Relaxed structures from a DFT study of these cases:
- a 2-atom Ag cluster on bare TaC(100)
- a single Ag adatom on bare TaC(100)
- a 3-atom Ag cluster on bare TaC(100)
- a 4-atom Ag cluster on bare TaC(100)
- a 5-atom Ag cluster on bare TaC(100)
- a 6-atom Ag cluster on bare TaC(100)

They can include metastable forms and reference structures, such as a clean host or a free molecule. Learned potentials proposed many of the starting structures, and made any amorphous part.

A slab (Ag2C52Ta52), relaxed in PBEsol with the first 52 atoms held:
106
Lattice="11.3545 0 0 0 11.3545 0 0 0 25.2" pbc="T T F"
C 0 0 2
Ta 2.184 0.437 2
C 4.367 0.873 2
Ta 6.551 1.31 2
C 8.734 1.747 2
Ta 10.918 2.184 2
C 1.747 2.62 2
Ta 3.93 3.057 2
C 6.114 3.494 2
Ta 8.298 3.93 2
C 10.481 4.367 2
Ta 1.31 4.804 2
C 3.494 5.24 2
Ta 5.677 5.677 2
C 7.861 6.114 2
Ta 10.044 6.551 2
C 0.873 6.987 2
Ta 3.057 7.424 2
C 5.24 7.861 2
Ta 7.424 8.298 2
C 9.608 8.734 2
Ta 0.437 9.171 2
C 2.62 9.608 2
Ta 4.804 10.044 2
C 6.987 10.481 2
Ta 9.171 10.918 2
Ta 0 0 4.227
C 2.184 0.437 4.227
Ta 4.367 0.873 4.227
C 6.551 1.31 4.227
Ta 8.734 1.747 4.227
C 10.918 2.184 4.227
Ta 1.747 2.62 4.227
C 3.93 3.057 4.227
Ta 6.114 3.494 4.227
C 8.298 3.93 4.227
Ta 10.481 4.367 4.227
C 1.31 4.804 4.227
Ta 3.494 5.24 4.227
C 5.677 5.677 4.227
Ta 7.861 6.114 4.227
C 10.044 6.551 4.227
Ta 0.873 6.987 4.227
C 3.057 7.424 4.227
Ta 5.24 7.861 4.227
C 7.424 8.298 4.227
Ta 9.608 8.734 4.227
C 0.437 9.171 4.227
Ta 2.62 9.608 4.227
C 4.804 10.044 4.227
Ta 6.987 10.481 4.227
C 9.171 10.918 4.227
Ta 2.184 0.435 6.396
Ta 6.553 1.314 6.401
Ta 10.913 2.186 6.401
Ta 3.932 3.057 6.396
Ta 8.299 3.93 6.412
Ta 1.308 4.803 6.397
Ta 5.682 5.675 6.401
Ta 10.042 6.545 6.402
Ta 3.057 7.425 6.396
Ta 7.424 8.296 6.396
Ta 0.438 9.171 6.396
Ta 4.802 10.044 6.396
Ta 9.171 10.92 6.396
C 0 0 6.458
C 4.367 0.873 6.458
C 8.734 1.745 6.466
C 1.746 2.619 6.458
C 6.112 3.494 6.466
C 10.483 4.367 6.466
C 3.494 5.242 6.458
C 7.861 6.116 6.466
C 0.873 6.988 6.458
C 5.24 7.861 6.458
C 9.609 8.734 6.458
C 2.62 9.607 6.459
C 6.986 10.481 6.458
Ta 0.004 -0.001 8.526
Ta 4.367 0.869 8.526
Ta 8.739 1.718 8.543
Ta 1.751 2.617 8.524
Ta 6.086 3.489 8.541
Ta 10.511 4.372 8.545
Ta 3.49 5.244 8.525
Ta 7.856 6.143 8.543
Ta 0.874 6.992 8.526
Ta 5.236 7.861 8.526
Ta 9.611 8.738 8.524
Ta 2.62 9.608 8.526
Ta 6.984 10.477 8.524
C 8.293 3.93 8.629
C 2.182 0.436 8.7
C 6.546 1.306 8.696
C 10.923 2.178 8.694
C 3.928 3.057 8.704
C 1.312 4.804 8.704
C 5.672 5.682 8.696
C 10.049 6.556 8.694
C 3.059 7.425 8.699
C 7.424 8.3 8.704
C 0.437 9.169 8.699
C 4.803 10.046 8.7
C 9.171 10.916 8.704
Ag 8.358 3.942 10.743
Ag 8.541 3.978 13.27

A slab (Ag3C52Ta52), relaxed in r2SCAN+rVV10 with the first 52 atoms held:
107
Lattice="11.3545 0 0 0 11.3545 0 0 0 25.2" pbc="T T F"
C 0 0 2
Ta 2.184 0.437 2
C 4.367 0.873 2
Ta 6.551 1.31 2
C 8.734 1.747 2
Ta 10.918 2.184 2
C 1.747 2.62 2
Ta 3.93 3.057 2
C 6.114 3.494 2
Ta 8.298 3.93 2
C 10.481 4.367 2
Ta 1.31 4.804 2
C 3.494 5.24 2
Ta 5.677 5.677 2
C 7.861 6.114 2
Ta 10.044 6.551 2
C 0.873 6.987 2
Ta 3.057 7.424 2
C 5.24 7.861 2
Ta 7.424 8.298 2
C 9.608 8.734 2
Ta 0.437 9.171 2
C 2.62 9.608 2
Ta 4.804 10.044 2
C 6.987 10.481 2
Ta 9.171 10.918 2
Ta 0 0 4.227
C 2.184 0.437 4.227
Ta 4.367 0.873 4.227
C 6.551 1.31 4.227
Ta 8.734 1.747 4.227
C 10.918 2.184 4.227
Ta 1.747 2.62 4.227
C 3.93 3.057 4.227
Ta 6.114 3.494 4.227
C 8.298 3.93 4.227
Ta 10.481 4.367 4.227
C 1.31 4.804 4.227
Ta 3.494 5.24 4.227
C 5.677 5.677 4.227
Ta 7.861 6.114 4.227
C 10.044 6.551 4.227
Ta 0.873 6.987 4.227
C 3.057 7.424 4.227
Ta 5.24 7.861 4.227
C 7.424 8.298 4.227
Ta 9.608 8.734 4.227
C 0.437 9.171 4.227
Ta 2.62 9.608 4.227
C 4.804 10.044 4.227
Ta 6.987 10.481 4.227
C 9.171 10.918 4.227
Ta 2.178 0.437 6.387
Ta 6.57 1.297 6.423
Ta 10.908 2.17 6.405
Ta 3.938 3.057 6.399
Ta 8.298 3.915 6.4
Ta 1.31 4.801 6.399
Ta 5.681 5.682 6.399
Ta 10.04 6.566 6.403
Ta 3.053 7.422 6.398
Ta 7.433 8.319 6.42
Ta 0.42 9.179 6.403
Ta 4.821 10.048 6.407
Ta 9.167 10.918 6.43
C 4.369 0.875 6.476
C 8.737 1.746 6.498
C 1.747 2.62 6.476
C 6.118 3.492 6.488
C 10.479 4.367 6.472
C 3.495 5.24 6.476
C 7.862 6.116 6.486
C 0.869 6.989 6.473
C 5.24 7.862 6.476
C 9.607 8.738 6.498
C 2.62 9.608 6.474
C 6.989 10.482 6.454
C -0.001 11.353 6.508
Ta 4.35 0.875 8.545
Ta 1.74 2.627 8.546
Ta 10.485 4.374 8.542
Ta 3.492 5.236 8.547
Ta 0.878 6.987 8.544
Ta 5.228 7.852 8.55
Ta 2.62 9.603 8.543
Ta 0.039 0.006 8.607
Ta 8.754 1.768 8.6
Ta 6.117 3.498 8.561
Ta 7.865 6.109 8.556
Ta 9.628 8.723 8.599
Ta 6.942 10.471 8.57
C 9.167 10.914 8.635
C 2.187 0.438 8.728
C 10.926 2.195 8.72
C 3.929 3.061 8.719
C 8.301 3.938 8.728
C 1.313 4.803 8.719
C 5.675 5.675 8.724
C 10.05 6.544 8.723
C 3.055 7.423 8.723
C 0.445 9.163 8.719
C 4.785 10.042 8.703
C 6.529 1.327 8.753
C 7.408 8.274 8.757
Ag 9.659 11.051 10.892
Ag 7.093 0.614 10.979
Ag 7.67 9.181 10.99

A slab (Ag3C52Ta52), relaxed in r2SCAN+rVV10 with the first 52 atoms held:
107
Lattice="11.3545 0 0 0 11.3545 0 0 0 25.2" pbc="T T F"
C 0 0 2
Ta 2.184 0.437 2
C 4.367 0.873 2
Ta 6.551 1.31 2
C 8.734 1.747 2
Ta 10.918 2.184 2
C 1.747 2.62 2
Ta 3.93 3.057 2
C 6.114 3.494 2
Ta 8.298 3.93 2
C 10.481 4.367 2
Ta 1.31 4.804 2
C 3.494 5.24 2
Ta 5.677 5.677 2
C 7.861 6.114 2
Ta 10.044 6.551 2
C 0.873 6.987 2
Ta 3.057 7.424 2
C 5.24 7.861 2
Ta 7.424 8.298 2
C 9.608 8.734 2
Ta 0.437 9.171 2
C 2.62 9.608 2
Ta 4.804 10.044 2
C 6.987 10.481 2
Ta 9.171 10.918 2
Ta 0 0 4.227
C 2.184 0.437 4.227
Ta 4.367 0.873 4.227
C 6.551 1.31 4.227
Ta 8.734 1.747 4.227
C 10.918 2.184 4.227
Ta 1.747 2.62 4.227
C 3.93 3.057 4.227
Ta 6.114 3.494 4.227
C 8.298 3.93 4.227
Ta 10.481 4.367 4.227
C 1.31 4.804 4.227
Ta 3.494 5.24 4.227
C 5.677 5.677 4.227
Ta 7.861 6.114 4.227
C 10.044 6.551 4.227
Ta 0.873 6.987 4.227
C 3.057 7.424 4.227
Ta 5.24 7.861 4.227
C 7.424 8.298 4.227
Ta 9.608 8.734 4.227
C 0.437 9.171 4.227
Ta 2.62 9.608 4.227
C 4.804 10.044 4.227
Ta 6.987 10.481 4.227
C 9.171 10.918 4.227
Ta 2.177 0.446 6.404
Ta 6.568 1.314 6.422
Ta 10.899 2.2 6.423
Ta 3.93 3.057 6.403
Ta 8.317 3.914 6.424
Ta 1.293 4.8 6.422
Ta 5.684 5.668 6.404
Ta 10.049 6.527 6.411
Ta 3.058 7.418 6.4
Ta 7.423 8.307 6.399
Ta 0.438 9.162 6.399
Ta 4.803 10.05 6.401
Ta 9.167 10.942 6.41
C 11.352 0 6.474
C 4.369 0.877 6.479
C 8.736 1.748 6.478
C 1.743 2.622 6.489
C 6.118 3.492 6.489
C 10.48 4.365 6.478
C 3.491 5.237 6.479
C 7.864 6.114 6.474
C 0.874 6.985 6.478
C 5.241 7.861 6.474
C 9.608 8.734 6.472
C 2.62 9.608 6.474
C 6.987 10.483 6.478
Ta 7.858 6.123 8.547
Ta 5.238 7.854 8.545
Ta 9.608 8.734 8.539
Ta 2.623 9.614 8.545
Ta 0.003 11.346 8.547
Ta 4.36 0.875 8.552
Ta 8.751 1.733 8.621
Ta 1.75 2.607 8.574
Ta 6.111 3.508 8.575
Ta 10.465 4.381 8.621
Ta 3.501 5.239 8.552
Ta 0.877 7.002 8.553
Ta 6.984 10.467 8.553
C 2.18 0.432 8.736
C 6.521 1.291 8.71
C 10.923 2.155 8.682
C 3.93 3.057 8.729
C 8.292 3.959 8.681
C 1.34 4.823 8.711
C 5.681 5.682 8.736
C 10.042 6.56 8.716
C 3.061 7.428 8.72
C 7.425 8.299 8.723
C 0.436 9.169 8.723
C 4.8 10.04 8.72
C 9.173 10.908 8.717
Ag 7.197 1.846 10.968
Ag 0.657 4.274 10.969
Ag 9.603 3.062 11.145

A slab (Ag3C52Ta52), relaxed in r2SCAN+rVV10 with the first 52 atoms held:
107
Lattice="11.3545 0 0 0 11.3545 0 0 0 25.2" pbc="T T F"
C 0 0 2
Ta 2.184 0.437 2
C 4.367 0.873 2
Ta 6.551 1.31 2
C 8.734 1.747 2
Ta 10.918 2.184 2
C 1.747 2.62 2
Ta 3.93 3.057 2
C 6.114 3.494 2
Ta 8.298 3.93 2
C 10.481 4.367 2
Ta 1.31 4.804 2
C 3.494 5.24 2
Ta 5.677 5.677 2
C 7.861 6.114 2
Ta 10.044 6.551 2
C 0.873 6.987 2
Ta 3.057 7.424 2
C 5.24 7.861 2
Ta 7.424 8.298 2
C 9.608 8.734 2
Ta 0.437 9.171 2
C 2.62 9.608 2
Ta 4.804 10.044 2
C 6.987 10.481 2
Ta 9.171 10.918 2
Ta 0 0 4.227
C 2.184 0.437 4.227
Ta 4.367 0.873 4.227
C 6.551 1.31 4.227
Ta 8.734 1.747 4.227
C 10.918 2.184 4.227
Ta 1.747 2.62 4.227
C 3.93 3.057 4.227
Ta 6.114 3.494 4.227
C 8.298 3.93 4.227
Ta 10.481 4.367 4.227
C 1.31 4.804 4.227
Ta 3.494 5.24 4.227
C 5.677 5.677 4.227
Ta 7.861 6.114 4.227
C 10.044 6.551 4.227
Ta 0.873 6.987 4.227
C 3.057 7.424 4.227
Ta 5.24 7.861 4.227
C 7.424 8.298 4.227
Ta 9.608 8.734 4.227
C 0.437 9.171 4.227
Ta 2.62 9.608 4.227
C 4.804 10.044 4.227
Ta 6.987 10.481 4.227
C 9.171 10.918 4.227
Ta 2.178 0.44 6.405
Ta 6.554 1.31 6.398
Ta 10.921 2.191 6.421
Ta 3.924 3.06 6.403
Ta 8.304 3.927 6.403
Ta 1.306 4.795 6.421
Ta 5.675 5.677 6.398
Ta 10.05 6.546 6.405
Ta 3.056 7.419 6.401
Ta 7.422 8.3 6.4
Ta 0.437 9.171 6.392
Ta 4.806 10.041 6.4
Ta 9.172 10.922 6.401
C 11.353 0 6.494
C 4.368 0.871 6.469
C 8.735 1.747 6.497
C 1.75 2.618 6.474
C 6.114 3.493 6.479
C 10.478 4.369 6.474
C 3.493 5.24 6.497
C 7.861 6.116 6.469
C 0.875 6.987 6.494
C 5.24 7.859 6.475
C 9.607 8.735 6.476
C 2.62 9.606 6.476
C 6.988 10.482 6.475
Ta 4.38 0.865 8.54
Ta 6.114 3.494 8.55
Ta 7.847 6.122 8.54
Ta 5.238 7.865 8.548
Ta 9.603 8.73 8.548
Ta 2.625 9.612 8.548
Ta 6.989 10.476 8.548
Ta 8.708 1.742 8.575
Ta 1.795 2.584 8.554
Ta 10.432 4.403 8.555
Ta 3.52 5.245 8.574
Ta 0.872 7.016 8.568
Ta 0.002 11.326 8.567
C 2.19 0.431 8.726
C 6.548 1.309 8.729
C 10.91 2.17 8.691
C 3.937 3.051 8.726
C 8.291 3.936 8.725
C 1.319 4.816 8.69
C 5.68 5.678 8.73
C 10.038 6.556 8.725
C 3.062 7.428 8.722
C 7.425 8.3 8.722
C 0.437 9.17 8.737
C 4.803 10.042 8.723
C 9.166 10.914 8.722
Ag 10.999 2.354 10.844
Ag 1.216 4.643 10.843
Ag 0.434 3.497 13.082

A slab (Ag3C52Ta52), relaxed in RPBE with the first 52 atoms held:
107
Lattice="11.3545 0 0 0 11.3545 0 0 0 25.2" pbc="T T F"
C 0 0 2
Ta 2.184 0.437 2
C 4.367 0.873 2
Ta 6.551 1.31 2
C 8.734 1.747 2
Ta 10.918 2.184 2
C 1.747 2.62 2
Ta 3.93 3.057 2
C 6.114 3.494 2
Ta 8.298 3.93 2
C 10.481 4.367 2
Ta 1.31 4.804 2
C 3.494 5.24 2
Ta 5.677 5.677 2
C 7.861 6.114 2
Ta 10.044 6.551 2
C 0.873 6.987 2
Ta 3.057 7.424 2
C 5.24 7.861 2
Ta 7.424 8.298 2
C 9.608 8.734 2
Ta 0.437 9.171 2
C 2.62 9.608 2
Ta 4.804 10.044 2
C 6.987 10.481 2
Ta 9.171 10.918 2
Ta 0 0 4.227
C 2.184 0.437 4.227
Ta 4.367 0.873 4.227
C 6.551 1.31 4.227
Ta 8.734 1.747 4.227
C 10.918 2.184 4.227
Ta 1.747 2.62 4.227
C 3.93 3.057 4.227
Ta 6.114 3.494 4.227
C 8.298 3.93 4.227
Ta 10.481 4.367 4.227
C 1.31 4.804 4.227
Ta 3.494 5.24 4.227
C 5.677 5.677 4.227
Ta 7.861 6.114 4.227
C 10.044 6.551 4.227
Ta 0.873 6.987 4.227
C 3.057 7.424 4.227
Ta 5.24 7.861 4.227
C 7.424 8.298 4.227
Ta 9.608 8.734 4.227
C 0.437 9.171 4.227
Ta 2.62 9.608 4.227
C 4.804 10.044 4.227
Ta 6.987 10.481 4.227
C 9.171 10.918 4.227
Ta 2.177 0.436 6.424
Ta 10.91 2.17 6.442
Ta 3.937 3.056 6.433
Ta 8.299 3.916 6.436
Ta 1.31 4.802 6.434
Ta 5.681 5.681 6.433
Ta 10.04 6.564 6.438
Ta 3.055 7.423 6.433
Ta 0.422 9.18 6.44
Ta 4.818 10.047 6.441
C 11.353 -0.001 6.535
C 4.369 0.874 6.5
Ta 6.567 1.298 6.455
C 8.737 1.744 6.525
C 1.748 2.62 6.503
C 6.118 3.491 6.513
C 10.48 4.367 6.498
C 3.495 5.24 6.503
C 7.862 6.115 6.51
C 0.87 6.99 6.5
C 5.241 7.862 6.502
Ta 7.431 8.316 6.452
C 9.607 8.737 6.525
C 2.62 9.608 6.501
C 6.989 10.482 6.495
Ta 9.168 10.918 6.462
Ta 4.355 0.874 8.6
Ta 1.743 2.624 8.603
Ta 6.118 3.497 8.615
Ta 10.484 4.372 8.596
Ta 3.493 5.238 8.603
Ta 7.866 6.111 8.61
Ta 0.876 6.987 8.6
Ta 5.231 7.854 8.605
Ta 2.618 9.604 8.599
Ta 6.956 10.473 8.646
Ta 0.03 0.005 8.669
Ta 8.75 1.76 8.66
Ta 9.622 8.729 8.658
C 9.168 10.915 8.708
C 2.188 0.438 8.8
C 6.532 1.325 8.826
C 10.926 2.196 8.79
C 3.93 3.061 8.789
C 8.301 3.938 8.798
C 1.313 4.803 8.79
C 5.675 5.675 8.793
C 10.05 6.544 8.793
C 3.055 7.424 8.795
C 7.41 8.276 8.827
C 0.445 9.162 8.789
C 4.788 10.042 8.77
Ag 9.83 11.11 11.138
Ag 7.156 0.652 11.165
Ag 7.749 9.193 11.186

A slab (Ag3C52Ta52), relaxed in PBEsol with the first 52 atoms held:
107
Lattice="11.3545 0 0 0 11.3545 0 0 0 25.2" pbc="T T F"
C 0 0 2
Ta 2.184 0.437 2
C 4.367 0.873 2
Ta 6.551 1.31 2
C 8.734 1.747 2
Ta 10.918 2.184 2
C 1.747 2.62 2
Ta 3.93 3.057 2
C 6.114 3.494 2
Ta 8.298 3.93 2
C 10.481 4.367 2
Ta 1.31 4.804 2
C 3.494 5.24 2
Ta 5.677 5.677 2
C 7.861 6.114 2
Ta 10.044 6.551 2
C 0.873 6.987 2
Ta 3.057 7.424 2
C 5.24 7.861 2
Ta 7.424 8.298 2
C 9.608 8.734 2
Ta 0.437 9.171 2
C 2.62 9.608 2
Ta 4.804 10.044 2
C 6.987 10.481 2
Ta 9.171 10.918 2
Ta 0 0 4.227
C 2.184 0.437 4.227
Ta 4.367 0.873 4.227
C 6.551 1.31 4.227
Ta 8.734 1.747 4.227
C 10.918 2.184 4.227
Ta 1.747 2.62 4.227
C 3.93 3.057 4.227
Ta 6.114 3.494 4.227
C 8.298 3.93 4.227
Ta 10.481 4.367 4.227
C 1.31 4.804 4.227
Ta 3.494 5.24 4.227
C 5.677 5.677 4.227
Ta 7.861 6.114 4.227
C 10.044 6.551 4.227
Ta 0.873 6.987 4.227
C 3.057 7.424 4.227
Ta 5.24 7.861 4.227
C 7.424 8.298 4.227
Ta 9.608 8.734 4.227
C 0.437 9.171 4.227
Ta 2.62 9.608 4.227
C 4.804 10.044 4.227
Ta 6.987 10.481 4.227
C 9.171 10.918 4.227
Ta 2.18 0.438 6.382
Ta 6.57 1.297 6.414
Ta 10.909 2.171 6.397
Ta 3.937 3.057 6.391
Ta 8.299 3.914 6.394
Ta 1.311 4.802 6.391
Ta 5.681 5.68 6.391
Ta 10.041 6.564 6.395
Ta 3.054 7.421 6.39
Ta 7.433 8.316 6.411
Ta 0.421 9.177 6.396
Ta 4.819 10.047 6.396
C 6.987 10.481 6.435
Ta 9.166 10.915 6.417
C 4.371 0.875 6.46
C 8.739 1.743 6.478
C 1.747 2.62 6.459
C 6.118 3.49 6.47
C 10.48 4.367 6.456
C 3.495 5.239 6.459
C 7.862 6.114 6.467
C 0.87 6.989 6.457
C 5.241 7.861 6.461
C 9.607 8.735 6.478
C 2.619 9.607 6.457
C 11.353 11.353 6.484
Ta 4.349 0.874 8.524
Ta 1.741 2.626 8.523
Ta 6.116 3.498 8.537
Ta 10.485 4.373 8.519
Ta 3.492 5.236 8.524
Ta 7.865 6.107 8.533
Ta 0.879 6.986 8.522
Ta 5.227 7.851 8.528
Ta 2.619 9.602 8.52
Ta 6.938 10.469 8.539
Ta 0.041 0.007 8.574
Ta 8.754 1.77 8.573
Ta 9.629 8.721 8.573
C 9.168 10.914 8.615
C 2.188 0.438 8.705
C 6.527 1.328 8.734
C 10.927 2.194 8.697
C 3.929 3.061 8.696
C 8.301 3.937 8.706
C 1.313 4.802 8.696
C 5.674 5.674 8.701
C 10.05 6.542 8.701
C 3.054 7.423 8.7
C 7.406 8.27 8.738
C 0.445 9.162 8.696
C 4.783 10.04 8.679
Ag 9.639 11.044 10.817
Ag 7.096 0.62 10.899
Ag 7.675 9.175 10.911

A slab (Ag3C52Ta52), relaxed in RPBE with the first 52 atoms held:
107
Lattice="11.3545 0 0 0 11.3545 0 0 0 25.2" pbc="T T F"
C 0 0 2
Ta 2.184 0.437 2
C 4.367 0.873 2
Ta 6.551 1.31 2
C 8.734 1.747 2
Ta 10.918 2.184 2
C 1.747 2.62 2
Ta 3.93 3.057 2
C 6.114 3.494 2
Ta 8.298 3.93 2
C 10.481 4.367 2
Ta 1.31 4.804 2
C 3.494 5.24 2
Ta 5.677 5.677 2
C 7.861 6.114 2
Ta 10.044 6.551 2
C 0.873 6.987 2
Ta 3.057 7.424 2
C 5.24 7.861 2
Ta 7.424 8.298 2
C 9.608 8.734 2
Ta 0.437 9.171 2
C 2.62 9.608 2
Ta 4.804 10.044 2
C 6.987 10.481 2
Ta 9.171 10.918 2
Ta 0 0 4.227
C 2.184 0.437 4.227
Ta 4.367 0.873 4.227
C 6.551 1.31 4.227
Ta 8.734 1.747 4.227
C 10.918 2.184 4.227
Ta 1.747 2.62 4.227
C 3.93 3.057 4.227
Ta 6.114 3.494 4.227
C 8.298 3.93 4.227
Ta 10.481 4.367 4.227
C 1.31 4.804 4.227
Ta 3.494 5.24 4.227
C 5.677 5.677 4.227
Ta 7.861 6.114 4.227
C 10.044 6.551 4.227
Ta 0.873 6.987 4.227
C 3.057 7.424 4.227
Ta 5.24 7.861 4.227
C 7.424 8.298 4.227
Ta 9.608 8.734 4.227
C 0.437 9.171 4.227
Ta 2.62 9.608 4.227
C 4.804 10.044 4.227
Ta 6.987 10.481 4.227
C 9.171 10.918 4.227
Ta 2.177 0.442 6.441
Ta 6.552 1.31 6.432
Ta 3.922 3.061 6.438
Ta 8.306 3.928 6.438
Ta 5.675 5.679 6.432
Ta 10.05 6.547 6.44
Ta 3.056 7.419 6.435
Ta 7.422 8.3 6.433
Ta 0.437 9.171 6.428
Ta 4.806 10.043 6.434
Ta 9.172 10.924 6.435
C 11.353 0 6.52
C 4.366 0.874 6.496
C 8.733 1.748 6.524
Ta 10.919 2.189 6.454
C 1.746 2.62 6.503
C 6.114 3.494 6.504
C 10.482 4.369 6.503
Ta 1.309 4.8 6.454
C 3.494 5.241 6.524
C 7.861 6.115 6.495
C 0.875 6.988 6.521
C 5.239 7.862 6.501
C 9.607 8.736 6.503
C 2.621 9.607 6.503
C 6.989 10.482 6.502
Ta 4.378 0.867 8.595
Ta 8.712 1.745 8.633
Ta 1.783 2.593 8.614
Ta 6.114 3.494 8.603
Ta 10.444 4.396 8.615
Ta 3.515 5.243 8.633
Ta 7.849 6.121 8.595
Ta 0.872 7.011 8.626
Ta 5.239 7.865 8.603
Ta 9.604 8.732 8.602
Ta 2.624 9.611 8.602
Ta 6.989 10.478 8.603
Ta 0.002 11.332 8.626
C 2.19 0.432 8.794
C 6.549 1.31 8.8
C 10.912 2.174 8.784
C 3.937 3.05 8.794
C 8.291 3.938 8.793
C 1.316 4.814 8.787
C 5.679 5.678 8.8
C 10.037 6.557 8.793
C 3.062 7.429 8.79
C 7.425 8.3 8.791
C 0.437 9.171 8.808
C 4.803 10.043 8.791
C 9.166 10.914 8.79
Ag 10.962 2.322 11.018
Ag 1.251 4.667 11.021
Ag 0.425 3.494 13.331

A slab (Ag3C52Ta52), relaxed in PBEsol with the first 52 atoms held:
107
Lattice="11.3545 0 0 0 11.3545 0 0 0 25.2" pbc="T T F"
C 0 0 2
Ta 2.184 0.437 2
C 4.367 0.873 2
Ta 6.551 1.31 2
C 8.734 1.747 2
Ta 10.918 2.184 2
C 1.747 2.62 2
Ta 3.93 3.057 2
C 6.114 3.494 2
Ta 8.298 3.93 2
C 10.481 4.367 2
Ta 1.31 4.804 2
C 3.494 5.24 2
Ta 5.677 5.677 2
C 7.861 6.114 2
Ta 10.044 6.551 2
C 0.873 6.987 2
Ta 3.057 7.424 2
C 5.24 7.861 2
Ta 7.424 8.298 2
C 9.608 8.734 2
Ta 0.437 9.171 2
C 2.62 9.608 2
Ta 4.804 10.044 2
C 6.987 10.481 2
Ta 9.171 10.918 2
Ta 0 0 4.227
C 2.184 0.437 4.227
Ta 4.367 0.873 4.227
C 6.551 1.31 4.227
Ta 8.734 1.747 4.227
C 10.918 2.184 4.227
Ta 1.747 2.62 4.227
C 3.93 3.057 4.227
Ta 6.114 3.494 4.227
C 8.298 3.93 4.227
Ta 10.481 4.367 4.227
C 1.31 4.804 4.227
Ta 3.494 5.24 4.227
C 5.677 5.677 4.227
Ta 7.861 6.114 4.227
C 10.044 6.551 4.227
Ta 0.873 6.987 4.227
C 3.057 7.424 4.227
Ta 5.24 7.861 4.227
C 7.424 8.298 4.227
Ta 9.608 8.734 4.227
C 0.437 9.171 4.227
Ta 2.62 9.608 4.227
C 4.804 10.044 4.227
Ta 6.987 10.481 4.227
C 9.171 10.918 4.227
Ta 2.178 0.44 6.396
Ta 6.552 1.31 6.39
Ta 10.92 2.193 6.413
Ta 3.924 3.06 6.394
Ta 8.304 3.928 6.394
Ta 1.308 4.796 6.412
Ta 5.676 5.678 6.39
Ta 10.05 6.549 6.396
Ta 3.056 7.42 6.393
Ta 7.422 8.301 6.391
Ta 0.437 9.171 6.386
Ta 4.806 10.042 6.391
Ta 9.172 10.923 6.393
C 11.352 0.002 6.475
C 4.366 0.872 6.454
C 8.733 1.748 6.478
C 1.749 2.617 6.46
C 6.114 3.494 6.46
C 10.479 4.371 6.46
C 3.494 5.24 6.477
C 7.861 6.116 6.454
C 0.875 6.987 6.475
C 5.239 7.861 6.458
C 9.607 8.737 6.459
C 2.621 9.606 6.459
C 6.988 10.482 6.458
Ta 4.38 0.866 8.517
Ta 8.706 1.742 8.55
Ta 1.797 2.583 8.535
Ta 6.114 3.494 8.525
Ta 10.43 4.405 8.535
Ta 3.522 5.246 8.549
Ta 7.848 6.123 8.517
Ta 0.871 7.018 8.543
Ta 5.239 7.866 8.525
Ta 9.603 8.732 8.524
Ta 2.625 9.611 8.524
Ta 6.989 10.477 8.525
Ta 0.003 11.325 8.543
C 2.19 0.43 8.701
C 6.547 1.309 8.705
C 10.909 2.169 8.663
C 3.938 3.051 8.701
C 8.29 3.937 8.701
C 1.32 4.818 8.662
C 5.681 5.679 8.705
C 10.037 6.558 8.701
C 3.062 7.428 8.698
C 7.424 8.301 8.698
C 0.437 9.171 8.713
C 4.803 10.042 8.698
C 9.166 10.915 8.698
Ag 11.002 2.362 10.779
Ag 1.214 4.633 10.777
Ag 0.424 3.505 13.014

A slab (Ag4C52Ta52), relaxed in r2SCAN+rVV10 with the first 52 atoms held:
108
Lattice="11.3545 0 0 0 11.3545 0 0 0 25.2" pbc="T T F"
C 0 0 2
Ta 2.184 0.437 2
C 4.367 0.873 2
Ta 6.551 1.31 2
C 8.734 1.747 2
Ta 10.918 2.184 2
C 1.747 2.62 2
Ta 3.93 3.057 2
C 6.114 3.494 2
Ta 8.298 3.93 2
C 10.481 4.367 2
Ta 1.31 4.804 2
C 3.494 5.24 2
Ta 5.677 5.677 2
C 7.861 6.114 2
Ta 10.044 6.551 2
C 0.873 6.987 2
Ta 3.057 7.424 2
C 5.24 7.861 2
Ta 7.424 8.298 2
C 9.608 8.734 2
Ta 0.437 9.171 2
C 2.62 9.608 2
Ta 4.804 10.044 2
C 6.987 10.481 2
Ta 9.171 10.918 2
Ta 0 0 4.227
C 2.184 0.437 4.227
Ta 4.367 0.873 4.227
C 6.551 1.31 4.227
Ta 8.734 1.747 4.227
C 10.918 2.184 4.227
Ta 1.747 2.62 4.227
C 3.93 3.057 4.227
Ta 6.114 3.494 4.227
C 8.298 3.93 4.227
Ta 10.481 4.367 4.227
C 1.31 4.804 4.227
Ta 3.494 5.24 4.227
C 5.677 5.677 4.227
Ta 7.861 6.114 4.227
C 10.044 6.551 4.227
Ta 0.873 6.987 4.227
C 3.057 7.424 4.227
Ta 5.24 7.861 4.227
C 7.424 8.298 4.227
Ta 9.608 8.734 4.227
C 0.437 9.171 4.227
Ta 2.62 9.608 4.227
C 4.804 10.044 4.227
Ta 6.987 10.481 4.227
C 9.171 10.918 4.227
Ta 2.18 0.45 6.401
Ta 6.543 1.312 6.399
Ta 10.932 2.211 6.426
Ta 3.907 3.069 6.419
Ta 8.315 3.934 6.403
Ta 1.31 4.804 6.438
Ta 5.66 5.673 6.403
Ta 10.068 6.539 6.419
Ta 3.043 7.397 6.426
Ta 7.432 8.296 6.399
Ta 0.44 9.158 6.401
Ta 4.803 10.033 6.399
Ta 9.172 10.929 6.399
C 0 0.006 6.483
C 4.363 0.872 6.474
C 8.736 1.753 6.484
C 1.745 2.623 6.487
C 6.112 3.494 6.473
C 10.484 4.372 6.488
C 3.491 5.235 6.487
C 7.863 6.114 6.473
C 0.875 6.985 6.488
C 5.239 7.855 6.484
C 9.612 8.735 6.474
C 2.62 9.602 6.483
C 6.988 10.481 6.477
Ta 4.375 0.873 8.546
Ta 6.118 3.491 8.543
Ta 7.857 6.116 8.543
Ta 9.601 8.735 8.546
Ta 6.988 10.481 8.547
Ta 8.726 1.746 8.556
Ta 1.771 2.599 8.613
Ta 10.454 4.384 8.614
C 1.31 4.804 8.62
Ta 3.521 5.224 8.614
Ta 0.849 7.008 8.613
Ta 5.249 7.862 8.556
Ta 2.62 9.619 8.551
Ta 0 11.343 8.551
C 2.188 0.427 8.719
C 6.551 1.307 8.723
C 10.899 2.159 8.722
C 3.949 3.043 8.732
C 8.287 3.932 8.715
C 5.689 5.676 8.715
C 10.027 6.564 8.732
C 3.076 7.449 8.722
C 7.424 8.301 8.723
C 0.432 9.181 8.719
C 4.807 10.045 8.72
C 9.168 10.917 8.72
Ag 11.35 2.829 10.947
Ag 2.629 6.776 10.947
Ag 2.481 4.022 11.129
Ag 0.145 5.582 11.128
